Relaxed crystal structures

Ti4MoSiB2 (I4/mcm), relaxed in r2SCAN:
{"group": "I4/mcm", "cell": {"a": 6.084, "c": 11.401}, "sites": [["Mo", "4c", 0, 0, 0], ["Ti", "16l", 0.176, 0.676, 0.1314], ["Si", "4a", 0, 0, 0.25], ["B", "8h", 0.3921, 0.8921, 0]]}

Ti4MoB2As (I4/mcm), relaxed in r2SCAN:
{"group": "I4/mcm", "cell": {"a": 6.068, "c": 11.513}, "sites": [["Mo", "4c", 0, 0, 0], ["Ti", "16l", 0.1744, 0.6744, 0.1306], ["As", "4a", 0, 0, 0.25], ["B", "8h", 0.3904, 0.8904, 0]]}

Ti4RuB2As (I4/mcm), relaxed in r2SCAN:
{"group": "I4/mcm", "cell": {"a": 5.946, "c": 11.572}, "sites": [["Ru", "4c", 0, 0, 0], ["Ti", "16l", 0.1689, 0.6689, 0.1352], ["As", "4a", 0, 0, 0.25], ["B", "8h", 0.3845, 0.8845, 0]]}

Sc4IrB2As (I4/mcm), relaxed in r2SCAN:
{"group": "I4/mcm", "cell": {"a": 6.115, "c": 13.519}, "sites": [["Ir", "4c", 0, 0, 0], ["Sc", "16l", 0.1805, 0.6805, 0.1248], ["As", "4a", 0, 0, 0.25], ["B", "8h", 0.3919, 0.8919, 0]]}

Sc4PtB2As (I4/mcm), relaxed in r2SCAN:
{"group": "I4/mcm", "cell": {"a": 6.106, "c": 13.558}, "sites": [["Pt", "4c", 0, 0, 0], ["Sc", "16l", 0.1759, 0.6759, 0.1291], ["As", "4a", 0, 0, 0.25], ["B", "8h", 0.3902, 0.8902, 0]]}

Zr4RuB2As (I4/mcm), relaxed in r2SCAN:
{"group": "I4/mcm", "cell": {"a": 6.3, "c": 12.765}, "sites": [["Ru", "4c", 0, 0, 0], ["Zr", "16l", 0.1733, 0.6733, 0.1316], ["As", "4a", 0, 0, 0.25], ["B", "8h", 0.3853, 0.8853, 0]]}

Ti4TcB2As (I4/mcm), relaxed in r2SCAN:
{"group": "I4/mcm", "cell": {"a": 5.985, "c": 11.572}, "sites": [["Tc", "4c", 0, 0, 0], ["Ti", "16l", 0.1729, 0.6729, 0.1321], ["As", "4a", 0, 0, 0.25], ["B", "8h", 0.3879, 0.8879, 0]]}

Ti4TcPtB2 (I4/mcm), relaxed in r2SCAN:
{"group": "I4/mcm", "cell": {"a": 5.985, "c": 11.965}, "sites": [["Tc", "4c", 0, 0, 0], ["Ti", "16l", 0.1783, 0.6783, 0.1282], ["Pt", "4a", 0, 0, 0.25], ["B", "8h", 0.3914, 0.8914, 0]]}

Ti4IrPtB2 (I4/mcm), relaxed in r2SCAN:
{"group": "I4/mcm", "cell": {"a": 6.009, "c": 11.651}, "sites": [["Ir", "4c", 0, 0, 0], ["Ti", "16l", 0.1651, 0.6651, 0.1359], ["Pt", "4a", 0, 0, 0.25], ["B", "8h", 0.3814, 0.8814, 0]]}

Zr4TcB2As (I4/mcm), relaxed in r2SCAN:
{"group": "I4/mcm", "cell": {"a": 6.359, "c": 12.589}, "sites": [["Tc", "4c", 0, 0, 0], ["Zr", "16l", 0.1752, 0.6752, 0.1304], ["As", "4a", 0, 0, 0.25], ["B", "8h", 0.3886, 0.8886, 0]]}

Zr4TcB2As (P4/mbm), relaxed in r2SCAN:
{"group": "P4/mbm", "cell": {"a": 6.301, "c": 6.542}, "sites": [["Tc", "2a", 0, 0, 0], ["Zr", "8k", 0.1806, 0.6806, 0.249], ["As", "2b", 0, 0, 0.5], ["B", "4g", 0.3912, 0.8912, 0]]}

Zr4TcB2As (Amm2), relaxed in r2SCAN:
{"group": "Amm2", "cell": {"a": 3.354, "b": 3.505, "c": 21.445}, "sites": [["Zr", "2a", 0, 0, 0], ["Zr", "2b", 0.5, 0, 0.1244], ["Zr", "2b", 0.5, 0, 0.269], ["Zr", "2b", 0.5, 0, 0.4102], ["B", "2b", 0.5, 0, 0.5395], ["B", "2a", 0, 0, 0.5861], ["Tc", "2a", 0, 0, 0.7026], ["As", "2a", 0, 0, 0.8436]]}
